Relaxed surfaces of SrAg4Au (P-6m2)

Miller indices refer to the conventional cell with roughly a = 5.7 Å, c = 4.6 Å. A slab's termination, or an adsorbate's site, needn't be the most stable one. Unless it was free, the lattice is the bulk crystal's, which may come from another functional.

A (10-10) slab (12 Ag, 3 Au and 3 Sr atoms), relaxed in r2SCAN with the first 6 atoms held:
18
Lattice="4.6179 0 0 0 5.6818 0 0 0 28.5266" pbc="T T F"
Ag 0 0 12.621
Ag 2.309 1.416 13.438
Ag 2.309 4.266 13.438
Au 0 2.841 14.261
Sr 0 0 15.901
Ag 2.309 2.841 15.906
Ag 0 2.841 7.873
Ag 2.309 1.453 8.57
Ag 2.309 4.229 8.57
Au 0 0 9.262
Ag 2.309 0 10.987
Sr 0 2.841 10.969
Ag 0 2.841 17.518
Ag 2.309 1.44 18.393
Ag 2.309 4.242 18.393
Au 0 0 19.21
Sr 0 2.841 20.739
Ag 2.309 0 20.826

A (10-10) slab (12 Ag, 3 Au and 3 Sr atoms), relaxed in r2SCAN with the first 6 atoms held:
18
Lattice="4.6179 0 0 0 5.6818 0 0 0 28.5215" pbc="T T F"
Ag 2.309 0 12.626
Sr 0 2.841 12.621
Ag 0 0 14.261
Ag 2.309 1.416 15.078
Ag 2.309 4.266 15.078
Au 0 2.841 15.901
Ag 2.309 2.841 7.696
Sr 0 0 7.791
Ag 0 2.841 9.308
Ag 2.309 1.41 10.12
Ag 2.309 4.272 10.12
Au 0 0 11.008
Sr 0 0 17.492
Ag 2.309 2.841 17.564
Ag 0 2.841 19.358
Ag 2.309 1.405 19.989
Ag 2.309 4.276 19.989
Au 0 0 20.471

A (11-21) slab (40 Ag, 10 Au and 10 Sr atoms), relaxed in r2SCAN with the first 14 atoms held:
60
Lattice="7.3217 0 0 -1.4161 14.5749 0 0 0 27.4984" pbc="T T F"
Ag 2.562 4.327 12.539
Ag 1.854 11.614 12.539
Au 2.913 1.787 13.749
Ag 5.117 4.216 13.749
Sr 0 6.645 13.749
Ag 3.661 6.641 13.745
Au 2.205 9.074 13.749
Ag 4.409 11.503 13.749
Sr -0.708 13.932 13.749
Ag 2.953 13.929 13.745
Ag 0.351 3.001 13.753
Ag -0.357 10.288 13.753
Ag 5.475 1.683 14.959
Ag 4.767 8.971 14.959
Ag 3.992 9.654 8.041
Ag -0.138 2.149 8.885
Ag -0.721 9.556 8.919
Sr 1.61 11.964 8.937
Ag 5.101 11.962 8.94
Ag 2.61 1.089 8.979
Sr 2.203 4.601 8.971
Ag 5.784 4.553 8.988
Au 4.302 7.051 8.985
Ag 1.813 8.333 8.952
Au 3.683 14.524 9.033
Ag -0.399 6.981 10.068
Ag -1.033 14.261 10.089
Ag 1.42 2.021 11.313
Sr 5.109 2.05 11.349
Au 0.023 4.491 11.341
Ag 2.156 6.842 11.336
Ag 0.706 9.278 11.34
Sr 4.384 9.318 11.294
Au -0.658 11.757 11.309
Ag 4.753 5.644 11.359
Ag 4.087 12.963 11.374
Ag 1.484 14.155 11.355
Ag 6.597 4.028 16.122
Ag 0.01 8.82 16.145
Ag 5.86 11.28 16.144
Au 4.449 13.749 16.147
Ag 3.259 0.292 16.172
Ag 0.698 1.552 16.172
Sr 2.962 3.999 16.204
Au 5.187 6.484 16.181
Ag 2.583 7.622 16.175
Sr 2.239 11.272 16.15
Ag 0.403 6.315 17.438
Ag -0.381 13.606 17.41
Au 0.732 3.67 18.477
Ag 5.494 4.947 18.549
Ag 1.556 8.734 18.512
Sr 5.152 8.734 18.526
Au 0.111 11.057 18.482
Ag 4.683 12.219 18.51
Ag 2.228 1.297 18.564
Sr 5.754 1.368 18.56
Ag 2.965 6.248 18.616
Ag 2.129 13.297 18.616
Ag 3.316 3.623 19.458

A (0001) slab (12 Ag, 3 Au and 3 Sr atoms), relaxed in r2SCAN with the first 6 atoms held:
18
Lattice="5.6818 0 0 -2.8409 4.9206 0 0 0 26.9448" pbc="T T F"
Ag -1.416 2.463 12.318
Ag 1.416 2.463 12.318
Ag 0 4.915 12.318
Sr 0 0 14.627
Au 2.841 1.64 14.627
Ag 0 3.28 14.627
Ag -1.416 2.463 7.749
Ag 1.416 2.463 7.749
Ag 0 4.915 7.749
Sr 0 0 9.861
Au 2.841 1.64 10.025
Ag 0 3.28 10.035
Ag -1.414 2.464 16.929
Ag 1.414 2.464 16.929
Ag 0 4.913 16.929
Sr 0 0 19.204
Au 2.841 1.64 19.253
Ag 0 3.28 19.254

A (20-21) slab (40 Ag, 10 Au and 10 Sr atoms), relaxed in r2SCAN with the first 18 atoms held:
60
Lattice="10.8436 0 0 -2.9771 10.9666 0 0 0 26.2567" pbc="T T F"
Ag 2.445 3.607 11.319
Ag 0.956 9.091 11.319
Sr 7.867 2.136 12.043
Sr 6.378 7.619 12.043
Au 2.445 0.664 12.766
Au 0.956 6.147 12.766
Ag 4.411 2.674 13.126
Ag 3.669 5.407 13.126
Ag 9.087 5.41 13.133
Ag 2.923 8.157 13.126
Ag 2.181 10.89 13.126
Ag 7.598 10.894 13.133
Ag 6.378 4.675 13.49
Ag 4.889 10.158 13.49
Sr 0.956 3.203 14.214
Sr -0.532 8.687 14.214
Au 6.378 1.731 14.938
Au 4.889 7.215 14.938
Sr 7.8 10.947 7.993
Au 3.803 3.982 8.629
Au 2.356 9.476 8.6
Ag 1.228 3.094 8.786
Ag -0.327 8.918 8.79
Ag 7.366 0.577 8.887
Ag 6.551 3.203 8.886
Ag 5.773 6.037 8.882
Ag 5.15 8.712 8.88
Ag 7.86 7.874 9.14
Ag 9.269 2.668 9.151
Sr 3.943 1.068 9.813
Sr 2.413 6.552 9.781
Au 7.917 5.097 10.508
Au 6.335 10.549 10.683
Ag 0.436 1.608 10.969
Ag -0.246 4.345 10.961
Ag 5.203 4.363 11.024
Ag -0.994 7.095 10.958
Ag -1.782 9.801 10.966
Ag 3.669 9.821 11.014
Ag 3.678 0.996 15.276
Ag 9.108 0.995 15.27
Ag 8.335 3.725 15.297
Ag 2.113 6.457 15.273
Ag 7.582 6.481 15.295
Ag 6.872 9.233 15.274
Ag 0.997 0.274 15.584
Ag -0.648 5.709 15.877
Sr 4.915 4.277 16.392
Sr 3.391 9.748 16.371
Au -0.455 2.808 17.035
Au -1.954 8.298 17.031
Ag 2.22 2.093 17.399
Ag 1.532 4.763 17.387
Ag 0.741 7.623 17.391
Ag -0.017 10.274 17.397
Ag 7.661 1.899 17.465
Ag 6.073 7.722 17.465
Ag 4.965 1.331 17.733
Ag 3.465 6.839 17.706
Sr 7.355 10.823 18.311

A (11-20) slab (20 Ag, 5 Au and 5 Sr atoms), relaxed in r2SCAN:
30
Lattice="4.6179 0 0 0 9.8411 0 0 0 29.5956" pbc="T T F"
Ag 2.309 7.598 7.859
Ag 0 6.462 9.031
Ag 2.309 4.903 9.149
Sr 0 9.821 9.148
Au 0 3.384 9.353
Ag 2.309 2.374 10.461
Ag 2.309 7.338 10.555
Ag 0 1.622 11.936
Ag 2.309 9.827 11.945
Sr 0 4.935 12
Au 0 8.207 11.979
Ag 2.309 2.44 13.364
Ag 2.309 7.36 13.384
Sr 0 0.015 14.798
Au 0 3.248 14.798
Ag 2.309 4.904 14.798
Ag 0 6.59 14.798
Ag 2.309 2.44 16.232
Ag 2.309 7.36 16.211
Sr 0 4.935 17.596
Au 0 8.207 17.616
Ag 0 1.622 17.66
Ag 2.309 9.827 17.65
Ag 2.309 7.338 19.041
Ag 2.309 2.374 19.134
Au 0 3.384 20.243
Ag 2.309 4.903 20.446
Sr 0 9.821 20.447
Ag 0 6.462 20.565
Ag 2.309 7.598 21.736

A (10-11) slab (40 Ag, 10 Au and 10 Sr atoms), relaxed in r2SCAN with the first 32 atoms held:
60
Lattice="7.3217 0 0 2.9126 10.4733 0 0 0 32.2364" pbc="T T F"
Au 0.708 0.298 12.19
Au 5.825 5.535 12.19
Ag 2.164 2.457 13.31
Sr 5.825 2.452 13.312
Ag 8.387 5.067 13.31
Sr 3.621 7.689 13.312
Ag 7.282 7.694 13.31
Ag 6.183 10.304 13.31
Ag 3.621 4.607 14.435
Ag 8.738 9.843 14.435
Ag 1.059 0.446 14.999
Ag 6.176 5.682 14.999
Au 3.621 1.524 15.557
Au 8.738 6.761 15.557
Ag 6.183 1.057 16.678
Sr 1.416 3.679 16.679
Ag 5.077 3.683 16.678
Ag 3.978 6.294 16.678
Ag 2.872 8.92 16.678
Sr 6.533 8.915 16.679
Ag 1.416 0.596 17.802
Ag 6.533 5.833 17.802
Ag 3.971 1.672 18.367
Ag 9.088 6.908 18.367
Au 6.533 2.75 18.924
Au 4.329 7.987 18.924
Ag 1.774 2.283 20.045
Sr 4.329 4.905 20.047
Ag 7.99 4.909 20.045
Ag 6.891 7.52 20.045
Ag 5.785 10.146 20.045
Sr 9.446 10.141 20.047
Ag 2.831 7.344 7.881
Ag 5.482 8.463 8.328
Ag 7.716 3.264 8.406
Au 2.794 4.481 8.837
Au 8.011 9.324 8.877
Sr 2.956 1.262 9.739
Ag 6.48 1.211 9.892
Ag 5.398 3.782 9.93
Ag 3.27 9.117 9.944
Sr 7.926 6.397 9.982
Ag 4.374 6.475 9.996
Ag 7.992 3.293 11.118
Ag 5.809 8.677 11.088
Ag 3.263 4.433 11.644
Ag 8.391 9.718 11.655
Ag 4.368 1.84 21.11
Ag 2.11 7.063 21.18
Ag 4.673 8.147 21.679
Ag 6.969 2.917 21.783
Au 2.194 4.039 22.29
Au 7.225 9.152 22.421
Ag 5.841 0.865 23.246
Sr 2.046 0.961 23.25
Ag 4.744 3.567 23.265
Sr 7.224 6.006 23.32
Ag 3.697 6.125 23.362
Ag 2.527 8.814 23.359
Ag 5.159 8.341 24.35

A (30-31) slab (28 Ag, 7 Au and 7 Sr atoms), relaxed in r2SCAN with the first 18 atoms held:
42
Lattice="5.6818 0 0 2.8409 14.7017 0 0 0 25.4416" pbc="T T F"
Ag 2.841 10.877 10.791
Au 5.682 3.254 11.559
Ag 1.425 5.705 11.557
Ag 4.257 5.705 11.557
Ag 2.841 8.154 11.559
Sr 5.682 13.055 11.559
Ag 5.682 0.527 12.337
Sr 2.841 2.705 13.105
Au 5.682 7.605 13.105
Ag 4.257 10.056 13.102
Ag 7.107 10.056 13.102
Ag 2.841 12.506 13.105
Ag 5.682 4.879 13.882
Ag 4.257 14.408 14.648
Ag 7.107 14.408 14.648
Ag 5.682 2.156 14.65
Sr 2.841 7.056 14.65
Au 5.682 11.957 14.65
Ag 2.839 2.202 7.794
Sr 5.685 4.242 8.538
Ag 5.683 14.089 8.536
Au 2.847 9.149 8.636
Ag 4.319 11.634 8.573
Ag 7.052 11.638 8.573
Ag 2.842 6.488 9.208
Ag 1.435 1.333 10.041
Ag 4.253 1.332 10.036
Ag 2.845 3.818 10.008
Sr 5.684 8.724 9.956
Au 2.847 13.611 9.974
Ag 5.681 9.178 15.399
Au 2.842 1.595 16.213
Ag 1.439 3.999 16.221
Ag 4.242 4 16.219
Sr 2.842 11.372 16.158
Ag 5.68 6.402 16.415
Ag 5.68 13.601 16.995
Au 2.847 6.09 17.445
Sr 5.68 0.995 17.566
Ag 4.217 8.51 17.645
Ag 7.148 8.507 17.64
Ag 5.68 10.931 17.615

A (21-31) slab (24 Ag, 6 Au and 6 Sr atoms), relaxed in r2SCAN with the first 16 atoms held:
36
Lattice="7.3217 0 0 -3.7011 10.2213 0 0 0 25.1803" pbc="T T F"
Ag 0.351 1.175 10.574
Sr -1.497 6.282 10.575
Ag 2.164 6.28 10.58
Ag 0.708 3.922 11.15
Ag 5.475 2.741 11.434
Au 2.913 1.562 11.725
Ag 3.263 4.316 12.3
Ag -2.245 9.421 12.305
Sr 1.416 9.423 12.3
Ag 3.621 7.063 12.875
Ag 1.065 5.882 13.159
Au -1.497 4.703 13.45
Sr 0.708 2.343 14.026
Ag 4.369 2.34 14.03
Ag -1.146 7.457 14.025
Ag -0.788 10.204 14.601
Ag -1.503 7.685 7.886
Ag 3.3 6.578 8.093
Au 0.601 5.502 8.365
Ag -0.813 3.22 8.888
Sr 2.907 3.198 8.911
Ag 1.047 8.255 8.875
Ag 5.181 0.739 9.399
Ag -1.084 9.823 9.702
Au 3.624 8.689 9.942
Ag 3.963 9.015 14.837
Au 1.399 7.844 15.179
Ag 5.472 0.365 15.794
Ag -0.091 5.509 15.793
Sr 3.53 5.47 15.799
Ag 5.838 3.119 16.324
Ag 3.282 1.978 16.579
Au 0.797 0.752 16.802
Ag 1.104 3.492 17.173
Sr -0.781 8.595 17.334
Ag 3.033 8.539 17.374

A (21-30) slab (24 Ag, 6 Au and 6 Sr atoms), relaxed in r2SCAN with the first 13 atoms held:
36
Lattice="4.6179 0 0 0 15.0326 0 0 0 27.48" pbc="T T F"
Au 0 13.959 11.725
Ag 2.309 3.218 12.341
Sr 0 10.738 12.345
Ag 0 7.516 12.965
Ag 2.309 5.911 13.274
Ag 2.309 13.42 13.279
Au 0 4.295 13.585
Sr 0 1.074 14.204
Ag 2.309 8.587 14.201
Ag 0 12.885 14.824
Ag 2.309 3.756 15.139
Ag 2.309 11.279 15.133
Au 0 9.664 15.444
Ag 2.309 12.589 7.805
Sr 0 14.967 8.732
Ag 0 11.671 9.163
Ag 2.309 2.693 9.578
Ag 2.309 10.169 9.575
Au 0 8.707 10.06
Sr 0 5.388 10.515
Ag 2.309 12.839 10.498
Ag 0 2.167 11.085
Ag 2.309 0.533 11.394
Ag 2.309 7.942 11.354
Sr 0 6.432 15.989
Ag 2.309 13.889 16.14
Ag 2.309 1.569 16.938
Ag 0 3.145 16.867
Ag 2.309 9.107 16.98
Au 0 0.029 17.067
Ag 2.309 4.286 17.92
Sr 0 11.794 17.888
Ag 0 8.53 18.59
Au 0 5.484 18.804
Ag 2.309 6.981 18.819
Ag 2.309 9.859 19.579
